Relaxed structures: Pm-3m Cu3Au(111) on Fm-3m Au(111)

1 cell of Cu3Au(111) on 3 of Au(111), with [1-10] along [1-21]; the film is strained by −4.4% and −4.4% in the plane and +3.2% along its normal. The learned potential PET-MAD placed the film on the substrate, for up to three pairs of terminations. DFT then relaxed up to 6 Å on each side of the interface, with the rest of the substrate held and the rest of the film rigid, and the same atoms of each slab alone.

The interface (21 Au and 18 Cu atoms), relaxed in r2SCAN+rVV10:
39
Lattice="0 5.0357 0 -4.361 -2.5178 0 0 0 38.4" pbc="T T F"
Au -4.359 -0.842 7.619
Au -2.906 1.676 7.619
Au -1.452 4.194 7.619
Au -2.907 -0.004 10.047
Au -1.454 2.514 10.047
Au 0 5.032 10.047
Au -2.907 -1.679 12.418
Au -1.454 0.839 12.418
Au 0 3.357 12.418
Au -4.336 -0.855 14.776
Au -1.458 -0.805 14.772
Au -2.938 1.662 14.77
Au -1.471 2.524 17.01
Au -0.017 0.004 17.244
Au -2.924 0.008 17.252
Cu -3.641 -1.246 19.518
Cu -1.483 0.004 19.514
Cu -3.64 1.251 19.516
Au -1.464 2.523 19.696
Au -0.02 -0.004 21.742
Cu -2.208 -1.25 21.835
Cu -2.205 1.247 21.827
Cu -0.006 2.514 21.838
Au -2.905 0.033 24.048
Cu -0.723 1.285 24.022
Cu -2.912 2.55 24.02
Cu -0.723 3.814 24.018
Cu -3.617 -1.198 26.244
Cu -1.44 0.059 26.245
Cu -3.618 1.316 26.244
Au -1.437 2.576 26.248
Au -4.342 -2.462 28.427
Cu -2.165 -1.195 28.465
Cu -4.335 0.055 28.466
Cu -2.166 1.308 28.465
Cu -0.719 1.332 30.622
Cu -2.868 2.57 30.619
Cu -0.72 3.809 30.622
Au -2.888 0.053 30.803

The strained slab of Pm-3m Cu3Au(111) alone (6 Au and 18 Cu atoms), relaxed in r2SCAN+rVV10:
24
Lattice="0 5.0357 0 -4.361 -2.5178 0 0 0 25.6" pbc="T T F"
Au -1.481 2.514 7.186
Cu -3.652 -1.246 7.295
Cu -1.503 -0.004 7.305
Cu -3.651 1.236 7.305
Cu -2.213 -1.277 9.466
Au -0.034 -0.016 9.511
Cu -2.212 1.248 9.466
Cu -0.036 2.502 9.466
Au -2.926 0.009 11.693
Cu -0.747 1.272 11.7
Cu -2.922 2.528 11.701
Cu -0.747 3.784 11.707
Cu -3.647 -1.242 13.905
Cu -1.47 0.015 13.906
Cu -3.648 1.272 13.905
Au -1.467 2.533 13.909
Cu -2.195 -1.239 16.125
Au -0.011 0.012 16.088
Cu -2.196 1.264 16.126
Cu -0.004 2.529 16.127
Cu -0.749 1.288 18.283
Cu -2.898 2.526 18.28
Cu -0.75 3.765 18.283
Au -2.918 0.009 18.464
